Relaxed point defects in In3GeCdN5 (P21)

Each is one defect in a periodic cell, named by the atoms that it adds and removes. Nearby atoms may have rearranged, and its site needn't be the most stable one. Unless it was free, the lattice is the bulk crystal's, which may come from another functional.

In in place of one N atom (Cd8Ge8In25N39, charge +2), loosely relaxed in r2SCAN:
80
Lattice="2.9847 -5.6122 8.7427 -2.9847 -5.6122 -8.7427 11.9004 0 0.0135" pbc="T T T"
N 3.717 -6.162 -7.021
Ge 1.932 -5.606 -6.976
N -2.194 -6.004 -6.947
Ge 7.839 -5.596 -6.925
In 9.962 -4.066 -5.484
N 1.151 -6.366 -5.409
N 6.997 -6.217 -5.36
In -0.957 -6.637 -5.277
In 4.877 -5.594 -5.284
N 4.92 -3.471 -5.216
N 3.957 -6.24 -3.502
In 1.948 -5.587 -3.537
In 7.971 -5.581 -3.478
In 3.944 -2.81 -3.461
In 4.047 -8.366 -3.382
N 9.921 -6.408 -3.448
N 1.765 -3.399 -3.446
N 7.815 -9.077 -3.312
In 9.902 -8.558 -3.255
N 7.708 -3.403 -3.235
In 9.764 -2.674 -3.177
Ge 1.065 -8.402 -1.834
N 1.121 -6.528 -1.791
N 7.101 -6.518 -1.763
Ge 0.993 -2.764 -1.824
N 5.243 -8.965 -1.687
Ge 7.015 -8.386 -1.725
Cd 5.024 -5.606 -1.671
Cd 10.946 -5.606 -1.669
N 5.103 -3.342 -1.693
Ge 6.875 -2.77 -1.687
N 11.196 -8.989 -1.617
N 11.1 -3.321 -1.65
N 2.034 -9.079 -0.382
N 1.953 -3.418 -0.354
N 7.979 -9.05 -0.255
N 7.876 -3.456 -0.254
In 2.016 -5.536 -0.122
In 1.949 -11.199 -0.011
In 7.866 -11.185 0.026
In 4.072 -8.433 0.014
In 7.872 -5.604 0.006
In 3.98 -2.756 0.005
In 9.989 -8.383 0.081
In 9.882 -2.769 0.073
N 3.979 -6.293 0.27
N 9.932 -6.238 0.304
N 3.959 -0.637 0.298
N 9.929 -0.61 0.325
Cd 1.02 -7.998 1.203
Cd 0.886 -2.981 1.538
Cd 6.891 -8.417 1.693
N 6.694 -6.166 1.716
N 0.753 -5.906 1.681
Ge 4.91 -5.615 1.737
N 4.831 -3.754 1.68
Cd 6.906 -2.802 1.686
N 4.848 -9.352 1.775
Ge 10.804 -5.536 1.793
N 10.709 -3.666 1.817
N 10.958 -9.288 1.878
N 4.019 -6.179 3.337
In 3.74 -8.414 3.359
N 9.973 -6.226 3.351
In 7.852 -5.58 3.447
In 1.948 -5.509 3.444
N 2.007 -3.279 3.546
In 4.198 -2.985 3.504
In 9.876 -8.396 3.574
N 7.882 -3.453 3.563
In 9.879 -2.78 3.569
N 6.983 -6.298 5.226
N 12.895 -6.188 5.228
In 4.983 -5.679 5.242
In 10.826 -5.623 5.262
N 4.951 -3.492 5.416
N 4.105 -6.516 6.988
N 10.054 -6.517 7.036
Cd 7.966 -5.611 7.081
Cd 13.956 -5.615 7.137

In in place of one N atom (Cd8Ge8In25N39, charge +4), loosely relaxed in r2SCAN:
80
Lattice="2.9847 -5.6122 8.7427 -2.9847 -5.6122 -8.7427 11.9004 0 0.0135" pbc="T T T"
N 3.723 -6.144 -7.038
Ge 1.933 -5.628 -6.974
N -2.177 -5.962 -6.935
Ge 7.832 -5.61 -6.935
In -1.939 -4.063 -5.682
N 1.197 -6.37 -5.389
N 7.006 -6.229 -5.369
In -0.89 -6.646 -5.321
In 4.883 -5.612 -5.292
N 4.919 -3.488 -5.218
N 9.933 -6.227 -3.56
N 3.999 -6.256 -3.492
In 1.998 -5.621 -3.503
In 7.899 -5.614 -3.471
In 4.065 -8.384 -3.38
N 1.846 -3.43 -3.357
In 4.019 -2.808 -3.438
N 7.84 -9.038 -3.31
In 9.904 -8.449 -3.272
N 7.883 -3.413 -3.345
In 9.901 -2.587 -3.181
Ge 1.066 -8.4 -1.823
N 1.122 -6.525 -1.77
Ge 1.035 -2.753 -1.771
N 5.238 -8.987 -1.672
Ge 7.007 -8.398 -1.719
N 7.122 -6.535 -1.735
Cd 5.047 -5.622 -1.656
Cd 10.947 -5.606 -1.666
N 5.219 -3.361 -1.725
N 11.151 -3.331 -1.653
Ge 6.996 -2.788 -1.743
N 11.168 -8.918 -1.617
N 1.998 -9.084 -0.331
N 7.934 -3.464 -0.278
N 2.018 -3.393 -0.322
N 7.936 -9.073 -0.234
In 2.046 -5.514 -0.116
In 7.877 -11.214 -0.002
In 4.043 -8.434 0.003
In 7.89 -5.608 0.026
In 4.076 -2.776 -0.012
In 9.921 -8.394 0.091
In 9.929 -2.767 0.062
N 3.988 -6.304 0.273
N 9.956 -6.245 0.309
N 3.982 -0.654 0.293
N 9.948 -0.608 0.304
Cd 0.812 -7.936 1.049
Cd 0.93 -3 1.567
Cd 6.864 -8.442 1.698
N 6.704 -6.194 1.726
N 0.774 -5.904 1.689
Ge 4.926 -5.64 1.734
N 4.85 -3.779 1.703
Cd 6.928 -2.803 1.66
N 4.734 -9.368 1.815
Ge 10.817 -5.522 1.797
N 10.742 -3.656 1.813
N 10.932 -9.299 1.907
N 4.023 -6.222 3.348
N 9.986 -6.197 3.357
In 7.859 -5.572 3.448
In 1.971 -5.469 3.435
In 4.016 -8.384 3.514
N 7.881 -3.444 3.548
In 4.241 -2.97 3.513
In 9.853 -8.358 3.554
N 2.043 -3.268 3.575
In 9.881 -2.793 3.56
N 6.994 -6.299 5.229
N 12.938 -6.136 5.213
In 10.873 -5.59 5.245
In 5.003 -5.666 5.27
N 4.956 -3.492 5.437
N 4.089 -6.507 6.996
N 10.106 -6.537 6.983
Cd 8.01 -5.635 7.072
Cd 13.957 -5.554 7.127
In 4.958 -5.61 8.721

In in place of one N atom (Cd8Ge8In25N39, charge -2), loosely relaxed in r2SCAN:
80
Lattice="2.9847 -5.6122 8.7427 -2.9847 -5.6122 -8.7427 11.9004 0 0.0135" pbc="T T T"
In -1.083 -5.591 -8.681
N -2.341 -6.345 -7.114
N 3.738 -6.15 -7.011
Ge 7.826 -5.624 -6.991
Ge 1.944 -5.608 -6.95
N 1.122 -6.385 -5.416
N 7.01 -6.212 -5.367
In -1.059 -6.012 -5.333
In 4.921 -5.539 -5.285
N 5.024 -3.419 -5.167
In 1.958 -5.607 -3.55
N 9.914 -6.516 -3.476
N 3.975 -6.247 -3.533
In 8.023 -5.579 -3.49
In 9.921 -8.658 -3.409
In 3.984 -8.374 -3.411
In 4.077 -2.777 -3.4
N 7.753 -9.065 -3.328
N 1.999 -3.439 -3.272
N 7.778 -3.423 -3.197
In 9.875 -2.556 -3.108
Ge 1.053 -8.4 -1.866
Ge 6.927 -8.37 -1.773
N 1.13 -6.527 -1.804
N 7.06 -6.503 -1.787
N 11.182 -8.97 -1.673
N 5.145 -8.915 -1.675
Cd 4.979 -5.616 -1.667
Cd 10.934 -5.6 -1.74
Ge 1.064 -2.783 -1.739
Ge 6.912 -2.787 -1.678
N 5.146 -3.355 -1.63
N 11.18 -3.345 -1.535
N 2.03 -9.116 -0.462
N 7.861 -9.057 -0.318
N 1.995 -3.452 -0.273
N 7.883 -3.448 -0.218
In 9.855 -8.366 -0.072
In 1.972 -5.581 -0.07
In 7.861 -11.191 0
In 7.842 -5.591 -0.017
In 3.985 -2.759 0.041
In 3.991 -8.433 0.1
In 9.918 -2.813 0.112
N 3.978 -6.283 0.293
N 9.884 -6.233 0.26
N 9.854 -0.692 0.295
N 3.96 -0.621 0.317
Cd 0.691 -8.237 1.132
N 10.574 -9.39 1.64
N 0.695 -5.998 1.608
Cd 0.877 -2.98 1.633
Cd 6.992 -8.424 1.706
N 6.706 -6.167 1.711
N 4.852 -3.74 1.714
Cd 6.899 -2.786 1.723
N 4.951 -9.349 1.782
Ge 4.921 -5.599 1.758
Ge 10.788 -5.573 1.767
N 10.66 -3.725 1.859
In 1.581 -9.043 3.307
N 9.975 -6.277 3.338
N 4.096 -6.189 3.356
In 1.908 -5.735 3.417
In 7.879 -5.602 3.442
In 10.089 -8.472 3.516
N 1.962 -3.529 3.491
In 3.989 -2.941 3.465
In 4.087 -8.411 3.551
N 7.878 -3.474 3.573
In 9.864 -2.761 3.564
N 6.99 -6.26 5.238
N 12.864 -5.978 5.349
In 4.98 -5.628 5.262
In 10.789 -5.619 5.256
N 4.892 -3.453 5.338
N 4.14 -6.528 6.995
N 9.999 -6.525 7.025
Cd 7.937 -5.564 7.114
Cd 13.994 -5.598 7.218

In in place of one N atom (Cd8Ge8In25N39, charge +3, atomic moments summing to 0.6 μB), loosely relaxed in r2SCAN:
80
Lattice="2.9847 -5.6122 8.7427 -2.9847 -5.6122 -8.7427 11.9004 0 0.0135" pbc="T T T"
N 3.735 -6.151 -7.039
Ge 1.948 -5.618 -6.979
N -2.172 -5.977 -6.939
Ge 7.848 -5.598 -6.934
In 9.948 -4.078 -5.55
N 1.198 -6.373 -5.401
N 7.014 -6.224 -5.37
In -0.892 -6.653 -5.313
In 4.891 -5.605 -5.293
N 4.93 -3.483 -5.217
N 9.938 -6.302 -3.53
N 3.994 -6.247 -3.499
In 1.992 -5.601 -3.521
In 7.929 -5.597 -3.475
In 3.993 -2.807 -3.453
In 4.064 -8.374 -3.379
N 1.824 -3.412 -3.395
N 7.836 -9.048 -3.314
In 9.913 -8.498 -3.27
N 7.818 -3.401 -3.299
In 9.858 -2.601 -3.175
Ge 1.076 -8.396 -1.822
N 1.129 -6.522 -1.787
Ge 1.03 -2.758 -1.792
N 5.246 -8.976 -1.677
Ge 7.015 -8.39 -1.725
N 7.119 -6.525 -1.749
Cd 5.041 -5.612 -1.66
Cd 10.953 -5.604 -1.674
N 5.178 -3.351 -1.715
N 11.142 -3.324 -1.653
Ge 6.952 -2.775 -1.718
N 11.188 -8.938 -1.617
N 2.023 -9.077 -0.347
N 7.92 -3.456 -0.268
N 2.002 -3.407 -0.333
N 7.958 -9.056 -0.245
In 2.033 -5.531 -0.114
In 1.971 -11.209 -0.017
In 7.886 -11.195 0.004
In 4.063 -8.433 0.016
In 7.889 -5.6 0.015
In 4.046 -2.768 -0.004
In 9.954 -8.382 0.081
In 9.922 -2.767 0.066
N 3.99 -6.298 0.27
N 9.952 -6.234 0.299
N 3.981 -0.647 0.295
N 9.953 -0.608 0.312
Cd 0.891 -7.994 1.135
Cd 0.924 -2.986 1.558
Cd 6.884 -8.429 1.699
N 6.709 -6.179 1.719
N 0.774 -5.924 1.685
Ge 4.927 -5.631 1.734
N 4.853 -3.769 1.694
Cd 6.927 -2.801 1.669
N 4.803 -9.362 1.801
Ge 10.823 -5.531 1.79
N 10.743 -3.663 1.813
N 10.931 -9.289 1.882
N 4.036 -6.202 3.343
N 9.989 -6.206 3.351
In 7.864 -5.571 3.445
In 1.975 -5.489 3.431
In 3.882 -8.401 3.451
In 4.238 -2.977 3.511
In 9.869 -8.372 3.557
N 7.889 -3.444 3.553
N 2.044 -3.282 3.562
In 9.889 -2.788 3.559
N 6.999 -6.295 5.226
N 12.929 -6.138 5.219
In 10.86 -5.599 5.25
In 5.003 -5.671 5.257
N 4.963 -3.49 5.432
N 4.103 -6.51 6.994
N 10.092 -6.524 7.003
Cd 7.998 -5.623 7.075
Cd 13.967 -5.57 7.131

In in place of one N atom (Cd8Ge8In25N39, charge +1, atomic moments summing to 0.7 μB), loosely relaxed in r2SCAN:
80
Lattice="2.9847 -5.6122 8.7427 -2.9847 -5.6122 -8.7427 11.9004 0 0.0135" pbc="T T T"
N -2.254 -6.214 -7.059
N 3.709 -6.156 -7.019
Ge 1.921 -5.607 -6.966
Ge 7.861 -5.621 -6.928
In -1.829 -3.991 -5.474
N 1.13 -6.364 -5.406
N 7.01 -6.217 -5.351
In -1.014 -6.574 -5.29
In 4.89 -5.599 -5.288
N 4.936 -3.476 -5.211
N 3.96 -6.24 -3.506
In 1.95 -5.595 -3.542
In 7.992 -5.575 -3.472
In 3.954 -2.807 -3.462
In 4.038 -8.367 -3.385
N 9.917 -6.45 -3.411
N 1.779 -3.407 -3.436
N 7.805 -9.068 -3.31
In 9.912 -8.598 -3.262
N 7.742 -3.399 -3.23
In 9.817 -2.597 -3.194
Ge 1.065 -8.403 -1.839
N 1.119 -6.529 -1.795
N 7.087 -6.509 -1.762
Ge 0.998 -2.768 -1.814
N 5.236 -8.962 -1.685
Ge 7.007 -8.375 -1.731
Cd 5.018 -5.601 -1.672
Cd 10.939 -5.595 -1.664
N 5.111 -3.339 -1.696
Ge 6.889 -2.773 -1.688
N 11.202 -8.988 -1.602
N 11.105 -3.31 -1.626
N 2.048 -9.094 -0.404
N 1.971 -3.438 -0.364
N 7.963 -9.041 -0.255
N 7.876 -3.456 -0.245
In 2.011 -5.546 -0.116
In 1.933 -11.214 -0.007
In 7.852 -11.178 0.021
In 4.069 -8.438 0.021
In 7.873 -5.605 0.004
In 3.985 -2.756 0.005
In 9.982 -8.397 0.084
In 9.884 -2.765 0.085
N 3.98 -6.296 0.271
N 9.926 -6.251 0.308
N 3.959 -0.633 0.297
N 9.894 -0.608 0.336
Cd 0.983 -8.03 1.156
Cd 0.869 -2.965 1.523
Cd 6.902 -8.416 1.7
N 6.693 -6.164 1.717
N 0.748 -5.944 1.681
Ge 4.911 -5.607 1.733
N 4.833 -3.747 1.687
Cd 6.904 -2.796 1.693
N 4.855 -9.35 1.788
Ge 10.799 -5.553 1.797
N 10.696 -3.692 1.822
N 10.964 -9.314 1.879
N 4.019 -6.166 3.333
In 3.793 -8.379 3.383
N 9.971 -6.242 3.358
In 7.858 -5.576 3.445
In 1.939 -5.496 3.435
N 1.998 -3.274 3.534
In 4.164 -2.956 3.494
In 9.903 -8.417 3.577
N 7.888 -3.448 3.565
In 9.889 -2.778 3.569
N 6.976 -6.293 5.22
In 4.976 -5.663 5.237
N 12.891 -6.078 5.257
In 10.809 -5.613 5.269
N 4.941 -3.48 5.398
N 4.106 -6.522 6.971
N 10.04 -6.519 7.034
Cd 7.954 -5.61 7.079
Cd 13.96 -5.616 7.174

In in place of one N atom (Cd8Ge8In25N39, charge -1, atomic moments summing to 0.6 μB), loosely relaxed in r2SCAN:
80
Lattice="2.9847 -5.6122 8.7427 -2.9847 -5.6122 -8.7427 11.9004 0 0.0135" pbc="T T T"
In -1.072 -5.605 -8.705
N -2.336 -6.353 -7.14
N 3.731 -6.156 -7.011
Ge 1.94 -5.612 -6.956
Ge 7.843 -5.628 -6.979
N 1.121 -6.375 -5.414
N 7.018 -6.207 -5.365
In -1.066 -6.143 -5.356
In 4.915 -5.558 -5.288
In -1.421 -3.538 -5.349
N 4.996 -3.437 -5.181
N 9.919 -6.509 -3.465
N 3.972 -6.246 -3.528
In 1.957 -5.609 -3.546
In 8.024 -5.579 -3.485
In 9.925 -8.655 -3.383
In 4.003 -8.373 -3.414
In 4.04 -2.79 -3.415
N 7.763 -9.049 -3.33
N 1.932 -3.431 -3.323
N 7.751 -3.421 -3.196
In 9.802 -2.49 -3.102
Ge 1.058 -8.397 -1.852
Ge 6.949 -8.366 -1.767
N 1.127 -6.526 -1.796
N 7.069 -6.5 -1.778
Ge 1.035 -2.784 -1.763
N 11.191 -8.968 -1.65
N 5.171 -8.927 -1.685
Cd 4.987 -5.616 -1.668
Cd 10.93 -5.597 -1.729
Ge 6.889 -2.788 -1.672
N 5.12 -3.354 -1.642
N 11.143 -3.326 -1.582
N 2.035 -9.109 -0.428
N 7.884 -9.061 -0.308
N 1.975 -3.467 -0.303
N 7.879 -3.444 -0.222
In 1.978 -5.589 -0.068
In 7.849 -11.198 0.002
In 9.872 -8.376 -0.04
In 7.855 -5.587 -0.013
In 3.969 -2.763 0.036
In 4.023 -8.434 0.07
In 9.914 -2.805 0.109
N 3.98 -6.288 0.291
N 9.901 -6.24 0.269
N 9.853 -0.67 0.311
N 3.959 -0.627 0.31
Cd 0.716 -8.224 1.117
Cd 0.885 -2.986 1.61
N 10.69 -9.364 1.693
Cd 6.983 -8.418 1.697
N 6.704 -6.163 1.709
N 0.716 -6.048 1.651
Ge 4.923 -5.59 1.746
N 4.845 -3.733 1.71
Cd 6.898 -2.79 1.72
N 4.949 -9.353 1.765
Ge 10.795 -5.589 1.78
N 10.684 -3.737 1.845
N 9.974 -6.281 3.346
N 4.087 -6.164 3.352
In 1.925 -5.67 3.438
In 7.875 -5.601 3.441
In 10.032 -8.47 3.545
In 4.082 -8.37 3.482
N 1.973 -3.47 3.494
In 4.022 -2.936 3.477
N 7.891 -3.473 3.567
In 9.878 -2.763 3.552
N 6.987 -6.273 5.232
N 12.859 -5.929 5.347
In 4.985 -5.629 5.26
In 10.772 -5.594 5.258
N 4.906 -3.454 5.36
N 4.13 -6.531 6.983
N 10.003 -6.528 7.021
Cd 7.938 -5.577 7.104
Cd 13.993 -5.594 7.229

In in place of one Cd atom (Cd7Ge8In25N40, charge +1), loosely relaxed in r2SCAN:
80
Lattice="2.9847 -5.6122 8.7427 -2.9847 -5.6122 -8.7427 11.9004 0 0.0135" pbc="T T T"
N 3.708 -6.153 -7.029
N -2.235 -6.144 -7.018
Ge 1.916 -5.598 -6.974
Ge 7.873 -5.592 -6.961
N 1.055 -6.244 -5.393
N 7.021 -6.24 -5.381
In -1.04 -5.582 -5.302
In 4.899 -5.598 -5.3
N -1.021 -3.458 -5.201
N 4.928 -3.467 -5.202
N 3.985 -6.275 -3.513
In 1.994 -5.615 -3.518
In 7.923 -5.61 -3.494
In 4.018 -8.407 -3.427
In 9.954 -8.41 -3.427
N 9.972 -6.239 -3.442
In 4.018 -2.779 -3.427
In 9.959 -2.767 -3.426
N 1.898 -9.037 -3.332
N 7.858 -9.046 -3.341
N 1.906 -3.438 -3.343
N 7.863 -3.432 -3.337
Ge 1.033 -8.401 -1.765
Ge 6.997 -8.405 -1.761
N 1.053 -6.493 -1.764
N 7.096 -6.533 -1.764
Ge 1.055 -2.809 -1.765
Ge 6.997 -2.788 -1.762
N 5.21 -8.964 -1.703
N 11.14 -8.93 -1.693
Cd 5.01 -5.615 -1.664
In 10.966 -5.631 -1.671
N 11.157 -3.446 -1.694
N 5.209 -3.348 -1.702
N 1.968 -9.058 -0.289
N 7.924 -9.067 -0.275
N 1.979 -3.461 -0.281
N 7.934 -3.457 -0.284
In 4.022 -8.424 0.011
In 9.955 -8.427 0.032
In 1.965 -5.602 0.003
In 7.875 -5.6 -0.006
In 4.023 -2.794 0.012
In 9.96 -2.783 0.024
N 9.98 -6.229 0.201
N 3.983 -6.274 0.281
N 3.965 -0.649 0.289
N 9.927 -0.644 0.296
Cd 0.956 -8.422 1.673
Cd 6.894 -8.43 1.681
N 0.752 -6.15 1.696
N 6.702 -6.157 1.706
Cd 0.955 -2.8 1.664
Cd 6.898 -2.809 1.671
N 4.813 -9.339 1.775
N 10.774 -9.331 1.78
Ge 4.909 -5.599 1.765
Ge 10.871 -5.581 1.756
N 4.818 -3.728 1.768
N 10.774 -3.716 1.766
N 4.043 -6.236 3.342
N 9.99 -6.242 3.309
In 1.938 -5.582 3.43
In 7.878 -5.588 3.44
In 3.972 -8.419 3.506
In 9.916 -8.426 3.514
N 7.911 -3.459 3.531
N 1.96 -3.447 3.529
In 3.974 -2.816 3.504
In 9.917 -2.815 3.509
N 6.962 -6.26 5.221
N 12.919 -6.254 5.226
In 4.952 -5.621 5.247
In 10.902 -5.621 5.227
N 4.085 -6.549 6.981
N 10.069 -6.529 6.973
Cd 7.984 -5.62 7.082
Cd 13.922 -5.598 7.088
In 4.911 -5.606 8.732
In 10.861 -5.606 8.737

In in place of one Ge atom (Cd8Ge7In25N40, charge -1), relaxed in r2SCAN:
80
Lattice="2.9847 -5.6122 8.7427 -2.9847 -5.6122 -8.7427 11.9004 0 0.0135" pbc="T T T"
N 3.955 -6.24 -7.042
N -2.22 -6.143 -7.024
In 1.946 -5.612 -6.975
Ge 7.89 -5.605 -6.968
N 7.05 -6.252 -5.385
In -1.064 -5.595 -5.268
In 4.944 -5.595 -5.299
N 0.95 -6.321 -5.216
N -1.024 -3.458 -5.195
N 4.943 -3.461 -5.205
N 3.983 -6.258 -3.529
N 9.901 -6.265 -3.479
In 1.963 -5.627 -3.473
In 7.912 -5.615 -3.484
In 4.011 -8.391 -3.433
In 9.95 -8.39 -3.418
In 4.018 -2.796 -3.43
In 9.957 -2.788 -3.41
N 1.916 -9.066 -3.317
N 7.848 -9.053 -3.335
N 1.909 -3.437 -3.334
N 7.855 -3.436 -3.34
Ge 1.049 -8.407 -1.754
Ge 6.989 -8.409 -1.758
N 7.064 -6.539 -1.757
Ge 1.034 -2.797 -1.769
Ge 6.997 -2.792 -1.762
N 5.198 -8.953 -1.702
N 11.155 -8.955 -1.703
N 1.132 -6.542 -1.729
Cd 4.991 -5.623 -1.666
Cd 10.955 -5.628 -1.651
N 5.218 -3.369 -1.714
N 11.149 -3.367 -1.698
N 1.966 -9.076 -0.273
N 7.944 -9.073 -0.292
N 1.94 -3.473 -0.281
N 7.946 -3.473 -0.303
In 4.001 -8.372 0.011
In 9.978 -8.415 0.019
In 1.911 -5.605 0.014
In 7.886 -5.609 -0.019
In 3.993 -2.831 -0.011
In 9.975 -2.803 0.019
N 3.883 -0.725 0.095
N 9.92 -6.272 0.3
N 3.956 -6.215 0.278
N 9.995 -0.661 0.27
Cd 0.961 -8.443 1.678
Cd 6.934 -8.4 1.668
N 0.729 -6.173 1.721
N 6.694 -6.117 1.697
Cd 0.954 -2.797 1.672
Cd 6.918 -2.848 1.668
N 10.77 -9.345 1.776
N 4.845 -9.116 1.777
Ge 4.894 -5.583 1.769
Ge 10.848 -5.601 1.779
N 4.809 -3.707 1.778
N 10.769 -3.731 1.779
N 9.984 -6.248 3.346
N 4.028 -6.196 3.356
In 1.916 -5.598 3.44
In 7.88 -5.598 3.427
In 3.964 -8.386 3.523
In 9.929 -8.429 3.512
N 1.927 -3.479 3.537
In 3.943 -2.845 3.541
In 9.918 -2.814 3.513
N 7.922 -3.478 3.552
N 6.971 -6.285 5.188
N 12.896 -6.274 5.224
In 4.976 -5.627 5.247
In 10.896 -5.619 5.237
N 4.072 -6.543 6.941
N 10.073 -6.533 6.977
Cd 7.984 -5.613 7.05
Cd 13.93 -5.604 7.058
In 4.895 -5.625 8.702
In 10.936 -5.616 8.719
